Relaxed structures from a DFT study of these cases:
- the reaction O-H* + Ru(EtCp)2 → O-Ru(EtCp)* + EtCpH (Ru(EtCp)2 = bis(ethylcyclopentadienyl)ruthenium) at a full inhibitor layer of (dimethylamino)trimethylsilane (bound by SiMe3(NMe2) + H* → SiC3H9* + C2H7N; 2.8 per nm²), less one molecule per cell, on amorphous SiO2 with 4.1 OH per nm²
- bis(ethylcyclopentadienyl)ruthenium adsorbed on a full inhibitor layer of (dimethylamino)trimethylsilane (bound by SiMe3(NMe2) + H* → SiC3H9* + C2H7N; 2.8 per nm²), less one molecule per cell, on amorphous SiO2 with 4.1 OH per nm²
- the reaction O-[C3H9Si]* + Ru(EtCp)2 → O-Ru(EtCp)* + [C3H9Si]EtCp (Ru(EtCp)2 = bis(ethylcyclopentadienyl)ruthenium) at a full inhibitor layer of (dimethylamino)trimethylsilane (bound by SiMe3(NMe2) + H* → SiC3H9* + C2H7N; 2.8 per nm²), less one molecule per cell, on amorphous SiO2 with 4.1 OH per nm²
- bis(ethylcyclopentadienyl)ruthenium adsorbed on a full inhibitor layer of (dimethylamino)trimethylsilane (bound by SiMe3(NMe2) + H* → SiC3H9* + C2H7N; 2.8 per nm²) on amorphous SiO2 with 4.1 OH per nm²
- the reaction O-[C3H9Si]* + Ru(EtCp)2 → O-Ru(EtCp)* + [C3H9Si]EtCp (Ru(EtCp)2 = bis(ethylcyclopentadienyl)ruthenium) at a full inhibitor layer of (dimethylamino)trimethylsilane (bound by SiMe3(NMe2) + H* → SiC3H9* + C2H7N; 2.8 per nm²) on amorphous SiO2 with 4.1 OH per nm²
- the reaction O-H* + Ru(EtCp)2 → O-Ru(EtCp)* + EtCpH (Ru(EtCp)2 = bis(ethylcyclopentadienyl)ruthenium) at a full inhibitor layer of (dimethylamino)trimethylsilane (bound by SiMe3(NMe2) + H* → SiC3H9* + C2H7N; 2.8 per nm²) on amorphous SiO2 with 4.1 OH per nm²

They can include metastable forms and reference structures, such as a clean host or a free molecule. Learned potentials proposed many of the starting structures, and made any amorphous part.

A slab (C13H36O60RuSi31), relaxed in r2SCAN+rVV10 with the first 34 atoms held:
141
Lattice="12.0481 0 0 -0.1842 12.0409 0 0 0 30" pbc="T T F"
H 6.495 8.504 6
H 1.397 2.37 6.221
H 5.891 4.253 6.189
H 11.44 11.547 6.235
O 0.269 11.591 6.618
O 0.771 2.226 6.933
O 8.161 3.645 7.092
H 10.633 4.226 7.212
Si 6.606 3.958 7.436
Si 6.571 8.685 7.449
Si 0.771 0.764 7.654
O 7.192 10.182 7.744
H 2.94 4.14 7.884
Si 9.444 3.98 8.027
O 5.941 2.668 8.148
O 7.549 7.546 8.092
O 5.076 8.57 8.086
O 2.237 0.405 8.21
O 6.488 5.182 8.481
O 9.145 0.083 8.704
O 11.695 0.874 8.784
O 9.067 5.368 8.81
O 3.884 10.753 8.875
O 9.703 2.679 8.951
Si 7.654 6.183 8.968
Si 7.948 10.878 9.001
Si 3.326 0.06 9.346
Si 10.2 1.178 9.301
Si 4.285 9.267 9.312
O 8.806 9.659 9.647
O 2.968 8.441 9.835
O 6.863 11.426 10.101
O 5.329 9.28 10.562
O 2.308 11.819 10.685
Si 3.02 4.304 9.329
O 3.05 5.899 9.457
O 4.473 1.159 9.657
Si 5.361 2.51 9.665
O 4.381 3.738 9.992
O 1.799 3.625 10.153
O 7.304 6.459 10.517
Si 2.86 7.022 10.572
O 6.524 2.605 10.807
O 10.323 1.076 10.902
Si 9.197 9.479 11.218
O 1.407 6.78 11.25
O 11.732 3.249 11.546
O 10.67 10.032 11.507
O 4.13 7.043 11.594
O 9.034 3.186 11.735
Si 1.302 3.329 11.669
O 9.016 7.962 11.72
Si 7.105 11.479 11.711
Si 10.442 2.352 11.891
Si 4.978 8.405 11.927
Si 7.602 2.437 12.004
Si 7.677 7.079 11.954
Si 1.976 0.303 12.122
O 7.929 0.86 12.111
O 8.163 10.346 12.093
O 1.975 1.939 12.202
O 0.274 11.877 12.34
O 6.412 7.947 12.528
O 1.675 4.593 12.645
Si 1.154 6.145 12.727
O 5.85 11.271 12.709
Si 11.364 10.675 12.821
O 4.006 9.259 12.897
O 8.014 5.926 13.019
O 2.697 11.605 13.242
O 11.684 6.167 13.305
O 10.587 1.904 13.418
O 0.198 9.448 13.404
O 7.18 2.86 13.51
O 1.903 7.235 13.688
O 10.274 11.343 13.834
H 9.368 3.777 13.858
Si 3.337 10.294 13.953
Si 5.909 11.354 14.35
Si 1.113 8.513 14.361
Si 10.281 0.775 14.546
H 4.321 3.449 14.461
Si 8.563 5.729 14.53
O 9.291 4.278 14.677
O 6.199 0.847 14.782
H 5.084 5.015 14.75
Si 7.323 1.996 14.91
Si 11.294 6.506 14.878
O 9.708 6.838 14.875
O 2.276 9.498 14.894
O 4.497 10.821 14.928
O 7.085 10.466 14.985
O 8.773 1.231 15.135
C 4.523 4.208 15.222
O 0.08 7.813 15.399
H 3.555 4.602 15.544
O 7.38 5.81 15.616
H 5.801 7.964 15.586
H 11.206 4.479 15.72
O 11.215 0.893 15.82
H 6.994 6.664 15.83
O 11.719 5.287 15.851
O 6.928 2.9 16.167
H 9.29 8.786 16.221
Si 7.091 9.873 16.546
H 4.215 1.279 16.554
C 5.908 8.417 16.579
Si 5.425 3.455 16.668
H 4.907 8.771 16.838
C 8.846 9.453 16.961
H 9.449 10.368 16.992
C 4.409 2.033 17.319
H 6.172 7.654 17.315
Ru 10.053 1.364 17.372
H 8.965 4.549 17.353
H 5.342 11.356 17.445
H 7.115 0.076 17.612
H 3.443 2.416 17.66
C 6.391 11.169 17.684
H 6.463 5.377 17.848
H 8.918 8.972 17.94
H 9.654 6.042 18.007
H 11.427 4.38 18.149
C 5.697 4.64 18.078
H 4.891 1.545 18.168
C 9.367 5.018 18.253
H 4.765 5.164 18.308
H 6.431 10.831 18.724
H 0.33 1.924 18.839
C 10.554 4.234 18.79
C 10.295 2.772 18.931
C 11.319 1.753 18.964
H 6 4.106 18.982
H 8.559 5.063 18.986
C 10.68 0.486 19.145
C 9.032 2.123 19.118
H 8.067 2.606 19.094
C 9.262 0.724 19.235
H 10.981 11.563 19.186
H 8.324 12.004 19.355
H 10.84 4.62 19.778
